Relaxed surfaces of Er3CaIr7Si7 (P4/nmm)

Miller indices refer to the conventional cell with roughly a = 4.1 Å, c = 36.7 Å. A slab's termination, or an adsorbate's site, needn't be the most stable one. Unless it was free, the lattice is the bulk crystal's, which may come from another functional.

A (001) slab (2 Ca, 6 Er, 14 Ir and 14 Si atoms), relaxed in r2SCAN:
36
Lattice="4.0548 0 0 0 4.0548 0 0 0 49.4932" pbc="T T F"
Ca 1.014 1.014 7.635
Si 3.041 3.041 8.664
Ir 3.041 1.014 9.997
Ir 1.014 3.041 9.997
Si 1.014 1.014 11.234
Er 3.041 3.041 12.45
Si 1.014 1.014 13.63
Ir 3.041 1.014 14.903
Ir 1.014 3.041 14.903
Si 3.041 3.041 16.17
Er 1.014 1.014 17.352
Si 3.041 3.041 18.559
Ir 3.041 1.014 19.823
Ir 1.014 3.041 19.823
Si 1.014 1.014 21.09
Er 3.041 3.041 22.284
Si 1.014 1.014 23.479
Ir 3.041 1.014 24.747
Ir 1.014 3.041 24.747
Si 3.041 3.041 26.015
Er 1.014 1.014 27.21
Si 3.041 3.041 28.404
Ir 3.041 1.014 29.671
Ir 1.014 3.041 29.671
Si 1.014 1.014 30.934
Er 3.041 3.041 32.141
Si 1.014 1.014 33.323
Ir 3.041 1.014 34.59
Ir 1.014 3.041 34.59
Si 3.041 3.041 35.863
Er 1.014 1.014 37.043
Si 3.041 3.041 38.259
Ir 3.041 1.014 39.497
Ir 1.014 3.041 39.497
Si 1.014 1.014 40.829
Ca 3.041 3.041 41.858

A (113) slab (8 Ca, 24 Er, 56 Ir and 56 Si atoms), relaxed in r2SCAN with the first 53 atoms held:
144
Lattice="5.7344 0 0 2.8672 37.6799 0 0 0 26.4477" pbc="T T F"
Er 2.867 4.908 11.286
Ca 2.867 17.425 11.276
Si 5.734 18.414 11.508
Ir 4.301 24.821 11.538
Ir 7.168 24.821 11.538
Si 5.734 6.061 11.557
Ir 1.434 12.397 11.57
Ir 4.301 12.397 11.57
Si 5.734 31.174 11.555
Er 2.867 32.336 11.827
Ir 1.434 2.177 12.118
Ir 4.301 2.177 12.118
Si 2.867 8.533 12.136
Si 2.867 20.922 12.096
Si 5.734 33.5 12.1
Er 5.734 9.684 12.406
Er 5.734 22.105 12.374
Si 2.867 23.256 12.643
Si 2.867 10.867 12.684
Ir 4.301 29.612 12.661
Ir 7.168 29.612 12.661
Si 2.867 35.969 12.679
Er 5.734 37.133 12.952
Si 5.734 0.615 13.225
Ir 1.434 6.968 13.242
Ir 4.301 6.968 13.242
Ir 4.301 19.392 13.21
Ir 7.168 19.392 13.21
Si 5.734 25.728 13.223
Si 5.734 13.375 13.272
Ca 2.867 14.364 13.503
Er 2.867 26.881 13.493
Si 2.867 3.081 13.803
Si 5.734 28.054 13.768
Ir 4.301 34.407 13.786
Ir 7.168 34.407 13.786
Er 5.734 4.254 14.078
Ca 5.734 16.771 14.068
Si 2.867 5.407 14.348
Si 2.867 17.759 14.3
Ir 4.301 24.166 14.329
Ir 7.168 24.166 14.329
Si 2.867 30.519 14.346
Ir 1.434 11.743 14.361
Ir 4.301 11.743 14.361
Er 5.734 31.681 14.619
Ir 1.434 1.522 14.91
Ir 4.301 1.522 14.91
Si 5.734 7.879 14.928
Si 5.734 20.267 14.888
Si 2.867 32.845 14.892
Er 2.867 9.03 15.198
Er 2.867 21.451 15.165
Si 5.736 14.603 7.639
Si 5.734 27.031 7.637
Ca 2.868 15.575 7.668
Ir 1.433 8.251 7.78
Ir 4.301 8.251 7.78
Er 2.867 28.129 8.097
Si 2.867 4.391 8.22
Si 5.734 29.291 8.253
Ir 4.291 35.688 8.343
Ir 7.177 35.687 8.343
Ca 5.734 18.249 8.38
Er 5.735 5.72 8.536
Si 2.867 6.732 8.762
Ir 1.449 13.21 8.834
Ir 4.287 13.211 8.834
Si 2.867 19.018 8.785
Ir 4.307 25.615 8.796
Ir 7.162 25.615 8.795
Si 2.866 31.884 8.814
Er 5.734 33.191 9.063
Si 5.734 9.22 9.319
Si 2.868 34.161 9.331
Ir 1.423 2.997 9.376
Ir 4.311 2.997 9.376
Er 2.866 10.313 9.446
Si 5.735 21.634 9.42
Er 2.868 22.882 9.651
Si 5.735 11.62 9.811
Si 5.734 23.977 9.765
Ir 4.304 30.303 9.811
Ir 7.165 30.302 9.812
Si 5.735 36.667 9.858
Er 5.735 0.134 9.988
Si 2.868 1.378 10.33
Ir 4.294 20.054 10.354
Ir 7.174 20.053 10.354
Ir 1.428 7.644 10.493
Ir 4.307 7.644 10.493
Si 2.868 14.07 10.492
Si 2.867 26.37 10.455
Ca 5.735 15.035 10.659
Er 5.735 27.521 10.716
Si 5.734 3.74 11.03
Si 2.868 28.763 10.973
Ir 4.31 35.098 11.051
Ir 7.16 35.096 11.051
Si 5.735 22.6 15.412
Ir 4.292 28.926 15.397
Ir 7.176 28.928 15.397
Si 5.734 10.231 15.457
Si 5.734 35.259 15.473
Er 2.867 36.497 15.738
Ir 1.446 18.743 15.976
Ir 4.288 18.743 15.976
Si 5.734 37.65 15.991
Ir 1.435 6.281 16.081
Ir 4.3 6.281 16.082
Si 2.867 12.632 16.141
Si 2.868 24.989 16.105
Ca 5.734 13.552 16.524
Er 5.734 26.226 16.452
Si 2.867 27.364 16.59
Ir 4.298 33.717 16.634
Ir 7.171 33.718 16.634
Si 5.734 2.357 16.687
Er 2.867 3.451 16.8
Si 5.734 4.695 17.017
Ir 1.457 10.94 17.11
Ir 4.277 10.939 17.11
Ir 4.319 23.38 17.067
Ir 7.15 23.379 17.067
Si 5.734 29.861 17.121
Ca 2.868 16.225 17.221
Si 5.734 17.18 17.174
Er 2.868 30.834 17.383
Si 5.735 32.138 17.633
Ir 1.427 0.72 17.653
Ir 4.307 0.719 17.653
Si 2.867 7.249 17.69
Si 2.868 19.662 17.698
Er 5.734 8.428 17.811
Er 5.734 20.713 17.905
Ir 4.307 28.338 18.108
Ir 7.161 28.339 18.108
Si 2.867 9.501 18.234
Si 2.868 22.003 18.227
Si 2.867 34.723 18.198
Er 5.735 35.885 18.357
Ir 4.36 18.263 18.735
Ir 7.109 18.264 18.735
Si 2.868 36.981 18.808

A (101) slab (6 Ca, 18 Er, 42 Ir and 42 Si atoms), relaxed in r2SCAN with the first 46 atoms held:
108
Lattice="4.0548 0 0 0 36.9083 0 0 0 28.8913" pbc="T T F"
Ir 1.014 4.115 11.964
Si 3.041 5.373 12.103
Er 1.014 23.681 12.087
Si 3.041 7.747 12.365
Ir 3.041 26.119 12.356
Ir 1.014 9.007 12.505
Si 1.014 27.379 12.496
Er 3.041 11.446 12.774
Si 1.014 29.754 12.758
Ir 3.041 31.011 12.897
Ir 1.014 13.881 13.043
Si 3.041 15.214 13.191
Er 1.014 33.457 13.167
Ir 3.041 35.906 13.438
Si 1.014 0.258 13.577
Ca 3.041 18.68 13.574
Si 1.014 2.633 13.84
Ir 1.014 21.022 13.833
Ir 3.041 3.893 13.979
Si 3.041 22.25 13.968
Si 3.041 24.633 14.232
Er 1.014 6.347 14.25
Ir 1.014 25.896 14.371
Ir 3.041 8.784 14.52
Er 3.041 28.334 14.641
Si 1.014 10.048 14.659
Si 1.014 12.431 14.923
Ir 1.014 30.788 14.912
Ir 3.041 13.659 15.059
Si 3.041 32.048 15.051
Ca 1.014 16.001 15.317
Si 3.041 34.423 15.314
Ir 1.014 35.683 15.453
Er 3.041 1.224 15.724
Si 1.014 19.467 15.701
Ir 3.041 20.8 15.848
Ir 1.014 3.67 15.994
Si 3.041 4.927 16.133
Er 1.014 23.235 16.117
Si 3.041 7.302 16.396
Ir 3.041 25.674 16.387
Ir 1.014 8.562 16.535
Si 1.014 26.934 16.526
Er 3.041 11 16.804
Si 1.014 29.308 16.788
Ir 3.041 30.566 16.927
Si 1.014 21.577 7.167
Ir 3.041 22.336 7.81
Er 1.014 24.538 7.82
Si 1.014 27.782 8.165
Ir 3.041 26.714 8.429
Si 1.014 30.485 8.473
Ir 3.041 31.488 8.962
Ca 3.041 19.627 9.093
Er 1.014 33.775 9.185
Si 1.014 0.614 9.354
Ir 3.041 36.379 9.501
Si 1.014 3.229 9.621
Ir 1.014 21.69 9.777
Ir 3.041 4.306 10.028
Si 3.041 22.846 10.034
Si 3.041 25.193 10.211
Er 1.014 6.77 10.313
Si 1.014 10.374 10.43
Ir 1.014 26.394 10.35
Er 3.041 28.849 10.463
Ir 3.041 9.237 10.58
Si 1.014 12.908 10.721
Ca 1.014 16.068 10.871
Ir 1.014 31.25 10.907
Ir 3.041 13.94 11.145
Si 3.041 32.489 11.06
Si 3.041 34.884 11.286
Ir 1.014 36.121 11.437
Er 3.041 1.701 11.534
Si 1.014 19.995 11.557
Ir 3.041 21.258 11.791
Ir 1.014 13.423 17.1
Si 3.041 14.686 17.335
Er 1.014 32.98 17.358
Ir 3.041 35.468 17.455
Si 1.014 36.705 17.606
Ir 1.014 20.741 17.746
Si 1.014 2.192 17.831
Ir 3.041 3.431 17.985
Ca 3.041 18.613 18.02
Si 3.041 21.773 18.17
Ir 1.014 25.444 18.311
Er 1.014 5.832 18.428
Ir 3.041 8.287 18.541
Si 3.041 24.307 18.461
Er 3.041 27.911 18.578
Si 1.014 9.488 18.68
Si 1.014 11.835 18.857
Ir 1.014 30.374 18.864
Ir 3.041 12.991 19.114
Si 3.041 31.452 19.271
Ir 1.014 35.21 19.39
Si 3.041 34.067 19.537
Er 3.041 0.906 19.706
Ca 1.014 15.054 19.798
Ir 1.014 3.193 19.929
Si 3.041 4.196 20.418
Ir 1.014 7.967 20.462
Si 3.041 6.899 20.726
Er 3.041 10.143 21.071
Ir 1.014 12.345 21.082
Si 3.041 13.104 21.725

A (101) slab (6 Ca, 18 Er, 42 Ir and 42 Si atoms), relaxed in r2SCAN:
108
Lattice="4.0548 0 0 0 36.9083 0 0 0 27.2225" pbc="T T F"
Si 1.014 10.946 7.442
Ir 3.041 9.861 7.572
Si 1.014 13.418 7.735
Ca 1.014 16.472 7.918
Si 3.041 32.71 7.932
Er 3.041 29.61 8.062
Ir 3.041 14.43 8.17
Si 3.041 35.428 8.154
Ir 1.014 31.676 8.303
Si 1.014 21.401 8.602
Ir 1.014 36.417 8.641
Er 3.041 1.736 8.758
Si 3.041 5.576 8.857
Ir 1.014 4.429 9
Si 3.041 8.107 9.155
Ir 3.041 22.259 9.203
Ir 1.014 9.354 9.416
Er 1.014 24.42 9.351
Si 1.014 27.747 9.539
Er 3.041 11.842 9.617
Ir 3.041 26.721 9.839
Ir 1.014 14.329 10.087
Si 1.014 30.179 10.129
Si 3.041 15.627 10.219
Ir 3.041 31.418 10.251
Er 1.014 33.859 10.267
Ca 3.041 19.534 10.471
Ir 3.041 36.251 10.595
Si 1.014 0.569 10.71
Si 1.014 2.963 10.814
Ir 3.041 4.184 10.93
Er 1.014 6.668 11.011
Ir 1.014 21.741 11.172
Ir 3.041 9.119 11.391
Si 3.041 22.898 11.415
Si 1.014 10.391 11.531
Si 3.041 25.252 11.687
Ir 1.014 26.451 11.793
Si 1.014 12.824 11.897
Er 3.041 28.82 12.019
Ir 3.041 14.064 12.091
Ir 1.014 31.245 12.269
Ca 1.014 16.472 12.359
Si 3.041 32.492 12.361
Si 3.041 34.84 12.504
Ir 1.014 36.069 12.61
Er 3.041 1.614 12.766
Ir 1.014 4.061 12.942
Si 1.014 20.02 12.911
Si 3.041 5.297 13.023
Ir 3.041 21.312 13.151
Si 3.041 7.653 13.258
Ir 1.014 8.876 13.39
Er 1.014 23.833 13.531
Er 3.041 11.293 13.692
Ir 3.041 26.251 13.832
Si 1.014 27.474 13.965
Ir 1.014 13.814 14.072
Si 1.014 29.83 14.199
Si 3.041 15.106 14.311
Ir 3.041 31.066 14.281
Er 1.014 33.512 14.456
Ir 3.041 35.965 14.612
Si 1.014 0.287 14.718
Si 1.014 2.635 14.861
Ca 3.041 18.654 14.864
Ir 3.041 3.881 14.954
Ir 1.014 21.062 15.132
Er 1.014 6.306 15.204
Si 3.041 22.303 15.326
Ir 3.041 8.675 15.43
Si 1.014 9.874 15.535
Si 3.041 24.735 15.692
Si 1.014 12.229 15.807
Ir 1.014 26.008 15.832
Ir 3.041 13.385 16.05
Er 3.041 28.458 16.211
Ir 1.014 30.942 16.292
Si 3.041 32.164 16.409
Si 3.041 34.558 16.512
Ir 1.014 35.784 16.627
Ca 1.014 15.592 16.751
Er 3.041 1.267 16.955
Ir 1.014 3.708 16.971
Si 1.014 19.5 17.003
Si 3.041 4.948 17.094
Ir 3.041 20.797 17.135
Ir 1.014 8.405 17.384
Er 1.014 23.285 17.605
Si 3.041 7.38 17.684
Ir 3.041 25.772 17.806
Er 3.041 10.707 17.872
Ir 1.014 12.868 18.02
Si 1.014 27.019 18.067
Ir 3.041 30.697 18.222
Si 1.014 29.551 18.365
Er 1.014 33.39 18.465
Si 3.041 13.725 18.62
Ir 3.041 35.618 18.582
Ir 3.041 3.451 18.92
Ir 1.014 20.697 19.053
Si 1.014 36.607 19.068
Er 1.014 5.517 19.161
Si 1.014 2.416 19.29
Ca 3.041 18.654 19.304
Si 3.041 21.708 19.487
Ir 1.014 25.266 19.65
Si 3.041 24.18 19.78

A (102) slab (6 Ca, 18 Er, 42 Ir and 42 Si atoms), relaxed in r2SCAN with the first 39 atoms held:
108
Lattice="4.0548 0 0 0 37.5706 0 0 0 27.0553" pbc="T T F"
Si 3.041 15.055 11.497
Er 1.014 6.126 11.599
Si 3.041 34.801 11.709
Ir 3.041 25.987 11.837
Ir 1.014 36.039 11.983
Ir 3.041 8.52 12.129
Si 1.014 27.225 12.111
Ca 3.041 18.46 12.25
Si 1.014 9.762 12.403
Er 3.041 0.874 12.515
Si 1.014 29.558 12.626
Ir 1.014 20.761 12.758
Si 1.014 12.102 12.92
Ir 3.041 30.793 12.899
Ir 1.014 3.277 13.046
Si 3.041 21.967 13.025
Ir 3.041 13.309 13.187
Si 3.041 4.512 13.319
Er 1.014 33.196 13.431
Si 3.041 24.308 13.542
Ca 1.014 15.609 13.696
Si 3.041 6.845 13.835
Ir 1.014 25.549 13.817
Ir 3.041 35.601 13.962
Ir 1.014 8.083 14.108
Si 1.014 36.84 14.236
Er 3.041 27.944 14.346
Si 1.014 19.015 14.448
Er 3.041 10.478 14.638
Ir 3.041 20.324 14.738
Si 1.014 1.602 14.752
Ir 1.014 30.355 14.879
Ir 3.041 2.839 15.025
Ir 1.014 12.871 15.167
Si 3.041 31.593 15.153
Er 1.014 22.716 15.267
Si 3.041 14.18 15.456
Er 1.014 5.251 15.558
Si 3.041 33.925 15.668
Si 3.041 36.523 7.341
Er 1.014 7.347 7.802
Ca 3.041 20.065 7.981
Si 1.014 28.327 8.027
Si 1.014 10.487 8.147
Ir 3.041 27.232 8.092
Ir 1.014 36.976 8.102
Ir 3.041 9.385 8.296
Si 1.014 30.809 8.482
Er 3.041 1.756 8.613
Si 1.014 13.047 8.782
Si 3.041 22.939 8.883
Ir 1.014 21.855 8.958
Ir 3.041 31.758 9.035
Si 3.041 5.306 9.055
Ir 1.014 4.235 9.169
Ir 3.041 14.014 9.326
Ca 1.014 16.158 9.283
Er 1.014 34.165 9.357
Si 3.041 25.337 9.488
Si 3.041 7.672 9.905
Ir 1.014 26.513 9.875
Ir 3.041 36.495 10.033
Ir 1.014 8.899 10.184
Si 1.014 0.141 10.306
Er 3.041 28.977 10.282
Si 1.014 19.998 10.444
Er 3.041 11.322 10.57
Si 1.014 2.508 10.79
Ir 3.041 21.246 10.788
Ir 1.014 31.297 10.959
Ir 3.041 3.71 11.067
Ir 1.014 13.735 11.217
Er 1.014 23.671 11.234
Si 3.041 32.489 11.22
Ir 3.041 25.124 15.789
Ir 1.014 35.117 15.91
Ir 3.041 7.651 16.061
Si 1.014 26.331 16.065
Si 1.014 8.837 16.33
Ca 3.041 17.66 16.441
Si 1.014 28.685 16.553
Er 3.041 37.455 16.599
Ir 1.014 20.021 16.692
Si 1.014 11.159 16.771
Ir 3.041 29.904 16.831
Ir 1.014 2.379 16.976
Si 3.041 21.196 16.952
Ir 3.041 12.312 17.118
Si 3.041 3.58 17.36
Er 1.014 32.219 17.462
Ir 1.014 24.634 17.701
Si 3.041 23.575 17.809
Ir 3.041 34.705 17.841
Ir 1.014 7.135 17.927
Si 3.041 6.025 18
Ca 1.014 14.323 18.036
Er 3.041 27.063 18.268
Si 1.014 35.694 18.353
Er 3.041 9.331 18.724
Ir 3.041 19.6 18.668
Si 1.014 0.601 18.804
Ir 3.041 1.694 18.773
Ir 1.014 29.423 18.757
Si 1.014 18.562 18.917
Ir 1.014 11.493 19.026
Er 1.014 21.581 19.093
Si 3.041 29.871 19.52
Si 3.041 12.191 19.731

A (102) slab (6 Ca, 18 Er, 42 Ir and 42 Si atoms), relaxed in r2SCAN with the first 40 atoms held:
108
Lattice="4.0548 0 0 0 37.5706 0 0 0 27.0479" pbc="T T F"
Si 3.041 13.305 11.387
Er 1.014 4.375 11.489
Si 3.041 33.05 11.599
Ir 3.041 24.237 11.727
Ir 1.014 34.288 11.873
Ir 3.041 6.77 12.019
Si 1.014 25.474 12.001
Ca 3.041 16.71 12.14
Si 1.014 8.011 12.293
Er 3.041 36.694 12.405
Si 1.014 27.807 12.517
Ir 1.014 19.011 12.648
Si 1.014 10.352 12.811
Ir 3.041 29.042 12.79
Ir 1.014 1.527 12.936
Si 3.041 20.217 12.915
Ir 3.041 11.558 13.077
Si 3.041 2.762 13.209
Er 1.014 31.445 13.321
Si 3.041 22.558 13.432
Ca 1.014 13.859 13.586
Si 3.041 5.094 13.725
Ir 1.014 23.799 13.707
Ir 3.041 33.851 13.853
Ir 1.014 6.332 13.998
Si 1.014 35.089 14.126
Er 3.041 26.193 14.236
Si 1.014 17.264 14.339
Er 3.041 8.728 14.528
Ir 3.041 18.573 14.628
Si 1.014 37.422 14.642
Ir 1.014 28.604 14.769
Ir 3.041 1.089 14.916
Si 3.041 29.842 15.043
Ir 1.014 11.12 15.057
Er 1.014 20.966 15.157
Si 3.041 12.429 15.346
Er 1.014 3.5 15.449
Si 3.041 32.175 15.558
Ir 3.041 23.361 15.687
Si 3.041 34.581 7.324
Ca 3.041 18.339 7.861
Si 1.014 26.608 7.904
Ir 3.041 25.51 7.99
Ir 1.014 35.262 8.004
Si 1.014 8.933 8.216
Ir 3.041 7.841 8.258
Si 1.014 29.107 8.358
Er 3.041 37.465 8.45
Si 1.014 11.367 8.701
Si 3.041 21.199 8.771
Ir 1.014 20.114 8.853
Ir 3.041 30.044 8.926
Ir 1.014 2.423 9.101
Si 3.041 3.564 9.112
Ir 3.041 12.333 9.228
Ca 1.014 14.484 9.226
Er 1.014 32.36 9.178
Si 3.041 23.601 9.374
Si 3.041 5.986 9.705
Ir 1.014 24.774 9.763
Ir 3.041 34.733 9.924
Ir 1.014 7.199 10.073
Er 3.041 27.242 10.169
Si 1.014 35.945 10.211
Si 1.014 18.249 10.331
Er 3.041 9.618 10.464
Si 1.014 0.726 10.694
Ir 3.041 19.497 10.678
Ir 1.014 29.549 10.848
Ir 3.041 1.927 10.979
Ir 1.014 12.014 11.123
Er 1.014 21.927 11.124
Si 3.041 30.739 11.119
Ir 1.014 33.392 15.814
Ir 3.041 5.867 15.981
Si 1.014 24.577 15.956
Si 1.014 7.056 16.237
Ca 3.041 15.909 16.345
Si 1.014 26.937 16.442
Er 3.041 35.748 16.503
Ir 1.014 18.271 16.584
Si 1.014 9.395 16.671
Ir 3.041 28.155 16.724
Si 3.041 19.447 16.842
Ir 1.014 0.664 16.866
Ir 3.041 10.555 17.007
Si 3.041 1.891 17.151
Er 1.014 30.522 17.368
Ir 1.014 22.884 17.597
Si 3.041 21.824 17.703
Ir 3.041 32.992 17.737
Ir 1.014 5.322 17.866
Ca 1.014 12.572 17.901
Si 3.041 4.255 18.025
Er 3.041 25.32 18.162
Si 1.014 33.964 18.278
Er 3.041 7.578 18.598
Ir 3.041 17.859 18.565
Ir 1.014 27.678 18.644
Ir 3.041 0.149 18.742
Si 1.014 16.826 18.818
Ir 1.014 9.759 18.927
Si 1.014 36.618 18.907
Er 1.014 19.84 18.984
Er 1.014 2.175 19.258
Si 3.041 28.127 19.403
Si 3.041 10.424 19.639

A (113) slab (8 Ca, 24 Er, 56 Ir and 56 Si atoms), relaxed in r2SCAN with the first 53 atoms held:
144
Lattice="5.7344 0 0 2.8672 37.6799 0 0 0 26.4779" pbc="T T F"
Er 2.867 4.908 11.299
Ca 2.867 17.425 11.289
Si 5.734 18.414 11.521
Si 5.734 6.061 11.57
Ir 1.434 12.397 11.583
Ir 4.301 12.397 11.583
Ir 4.301 24.821 11.551
Ir 7.168 24.821 11.551
Si 5.734 31.174 11.568
Er 2.867 32.336 11.841
Ir 1.434 2.177 12.131
Ir 4.301 2.177 12.131
Si 2.867 8.533 12.149
Si 2.867 20.922 12.109
Si 5.734 33.5 12.113
Er 5.734 9.684 12.419
Er 5.734 22.105 12.387
Si 2.867 10.867 12.697
Si 2.867 23.256 12.656
Ir 4.301 29.612 12.674
Ir 7.168 29.612 12.674
Si 2.867 35.969 12.692
Er 5.734 37.133 12.965
Si 5.734 0.615 13.238
Ir 4.301 19.392 13.223
Ir 7.168 19.392 13.223
Si 5.734 25.728 13.236
Ir 1.434 6.968 13.255
Ir 4.301 6.968 13.255
Si 5.734 13.375 13.285
Ca 2.867 14.364 13.517
Er 2.867 26.881 13.506
Si 2.867 3.081 13.816
Si 5.734 28.054 13.781
Ir 4.301 34.407 13.799
Ir 7.168 34.407 13.799
Er 5.734 4.254 14.091
Ca 5.734 16.771 14.081
Si 2.867 17.759 14.313
Ir 4.301 24.166 14.342
Ir 7.168 24.166 14.342
Si 2.867 5.407 14.361
Ir 1.434 11.743 14.374
Ir 4.301 11.743 14.374
Si 2.867 30.519 14.36
Er 5.734 31.681 14.632
Ir 1.434 1.522 14.923
Ir 4.301 1.522 14.923
Si 5.734 7.879 14.941
Si 5.734 20.267 14.901
Si 2.867 32.845 14.905
Er 2.867 9.03 15.211
Er 2.867 21.451 15.178
Si 5.736 14.648 7.638
Ca 2.869 15.583 7.632
Si 5.734 27.034 7.65
Ir 4.251 20.818 7.78
Ir 7.218 20.818 7.78
Er 2.867 28.13 8.113
Ca 5.735 18.321 8.233
Si 2.867 4.381 8.251
Si 5.734 29.296 8.264
Ir 4.291 35.687 8.352
Ir 7.177 35.687 8.352
Er 5.734 5.485 8.701
Si 2.868 19.167 8.691
Si 2.866 6.651 8.843
Ir 1.443 13.257 8.844
Ir 4.293 13.257 8.844
Ir 4.31 25.62 8.811
Ir 7.158 25.621 8.811
Si 2.867 31.884 8.822
Er 5.733 33.194 9.076
Si 5.735 21.629 9.332
Si 2.867 34.16 9.336
Ir 1.439 2.954 9.39
Ir 4.295 2.955 9.39
Si 5.734 9.259 9.444
Er 2.868 22.852 9.436
Er 2.867 10.476 9.693
Si 5.735 11.647 9.802
Si 5.735 23.994 9.802
Ir 4.304 30.308 9.822
Ir 7.164 30.308 9.822
Si 5.734 36.647 9.875
Er 5.735 0.148 9.98
Si 2.867 1.333 10.372
Ir 1.431 7.665 10.407
Ir 4.303 7.664 10.407
Si 2.868 14.081 10.515
Ir 4.31 20.049 10.454
Ir 7.159 20.049 10.454
Si 2.867 26.376 10.471
Ca 5.734 15.056 10.679
Er 5.734 27.525 10.732
Si 5.734 3.715 11.043
Si 2.867 28.767 10.983
Ir 4.306 35.089 11.063
Ir 7.163 35.089 11.063
Si 5.734 22.628 15.433
Ir 4.297 28.937 15.411
Ir 7.172 28.938 15.412
Si 5.735 10.202 15.465
Si 5.734 35.257 15.489
Er 2.867 36.496 15.749
Ir 1.431 6.304 16.001
Ir 4.303 6.305 16.001
Si 5.734 37.654 16.003
Ir 1.431 18.712 16.079
Ir 4.303 18.711 16.078
Si 2.867 25.027 16.101
Si 2.867 12.538 16.187
Ca 5.735 13.538 16.51
Er 5.734 26.188 16.486
Si 2.867 27.381 16.6
Ir 4.297 33.717 16.649
Ir 7.171 33.717 16.649
Si 5.734 2.365 16.681
Si 5.734 17.086 17.018
Er 2.867 3.548 17.059
Ir 1.438 10.867 17.14
Ir 4.296 10.866 17.14
Ca 2.868 16.249 17.081
Ir 4.299 23.411 17.083
Ir 7.17 23.41 17.083
Si 5.734 29.864 17.142
Si 5.734 4.723 17.159
Er 2.868 30.83 17.395
Si 2.867 19.71 17.643
Si 5.734 32.141 17.647
Ir 1.427 0.732 17.662
Ir 4.307 0.731 17.662
Si 2.867 7.17 17.753
Er 5.733 20.873 17.773
Er 5.734 8.161 18
Ir 4.307 28.34 18.124
Ir 7.162 28.341 18.124
Si 2.868 21.979 18.212
Si 2.867 34.726 18.215
Si 2.866 9.479 18.311
Er 5.734 35.894 18.365
Ir 1.428 5.651 18.717
Ir 4.305 5.651 18.717
Si 2.868 36.993 18.81

A (102) slab (6 Ca, 18 Er, 42 Ir and 42 Si atoms), relaxed in r2SCAN with the first 58 atoms held:
108
Lattice="4.0548 0 0 0 37.5706 0 0 0 29.9777" pbc="T T F"
Si 3.041 5.97 11.892
Ir 1.014 24.674 11.874
Ir 3.041 34.726 12.019
Ir 1.014 7.207 12.165
Si 1.014 35.965 12.293
Er 3.041 27.068 12.403
Si 1.014 18.139 12.505
Er 3.041 9.603 12.695
Si 1.014 0.727 12.809
Ir 3.041 19.448 12.795
Ir 1.014 29.48 12.936
Ir 3.041 1.964 13.082
Ir 1.014 11.996 13.224
Si 3.041 30.717 13.21
Er 1.014 21.841 13.324
Si 3.041 13.305 13.513
Er 1.014 4.375 13.615
Si 3.041 33.05 13.725
Ir 3.041 24.237 13.853
Ir 1.014 34.288 13.999
Ir 3.041 6.77 14.145
Si 1.014 25.474 14.127
Ca 3.041 16.71 14.266
Si 1.014 8.011 14.419
Er 3.041 36.694 14.531
Si 1.014 27.807 14.643
Ir 1.014 19.011 14.774
Si 1.014 10.352 14.937
Ir 3.041 29.042 14.916
Si 3.041 20.217 15.041
Ir 1.014 1.527 15.062
Ir 3.041 11.558 15.203
Si 3.041 2.762 15.335
Er 1.014 31.445 15.447
Si 3.041 22.558 15.558
Ca 1.014 13.859 15.712
Ir 1.014 23.799 15.833
Si 3.041 5.094 15.851
Ir 3.041 33.851 15.979
Ir 1.014 6.332 16.124
Si 1.014 35.089 16.252
Er 3.041 26.193 16.362
Si 1.014 17.264 16.465
Er 3.041 8.728 16.654
Ir 3.041 18.573 16.754
Si 1.014 37.422 16.768
Ir 1.014 28.604 16.895
Ir 3.041 1.089 17.042
Ir 1.014 11.12 17.183
Si 3.041 29.842 17.169
Er 1.014 20.966 17.283
Si 3.041 12.429 17.472
Er 1.014 3.5 17.575
Si 3.041 32.175 17.684
Ir 3.041 23.361 17.813
Ir 1.014 33.413 17.958
Ir 3.041 5.895 18.104
Si 1.014 24.599 18.086
Si 3.041 25.225 7.25
Ir 1.014 25.774 7.992
Si 1.014 20.05 8.228
Er 3.041 28.01 8.454
Ir 3.041 20.754 8.91
Si 3.041 31.556 9.022
Er 1.014 22.947 9.082
Ir 1.014 30.43 9.094
Si 3.041 34.134 9.578
Ir 3.041 25.197 9.924
Ca 3.041 17.999 10.006
Ir 1.014 35.141 10.115
Si 1.014 26.389 10.222
Si 1.014 28.729 10.696
Er 3.041 37.539 10.658
Ir 1.014 20.014 10.844
Si 1.014 11.257 10.868
Ir 3.041 29.938 10.974
Ir 1.014 2.402 11.197
Si 3.041 3.561 11.207
Si 3.041 21.165 11.162
Ir 3.041 12.224 11.341
Ca 1.014 14.363 11.253
Er 1.014 32.388 11.339
Si 3.041 23.483 11.59
Si 1.014 7.086 18.388
Ir 1.014 18.345 18.637
Er 3.041 35.751 18.639
Ca 3.041 16.205 18.724
Si 1.014 9.403 18.816
Si 1.014 27.008 18.771
Ir 3.041 28.166 18.781
Ir 1.014 0.63 19.004
Ir 3.041 10.554 19.134
Si 3.041 19.312 19.11
Si 3.041 1.84 19.281
Er 1.014 30.6 19.319
Si 3.041 4.18 19.755
Ir 3.041 32.998 19.863
Ca 1.014 12.57 19.972
Ir 1.014 5.372 20.054
Si 1.014 34.006 20.399
Ir 3.041 0.138 20.883
Er 3.041 7.621 20.896
Si 1.014 36.584 20.955
Ir 1.014 9.815 21.068
Er 1.014 2.559 21.523
Si 3.041 10.519 21.75
Ir 3.041 4.794 21.985
Si 1.014 5.343 22.728
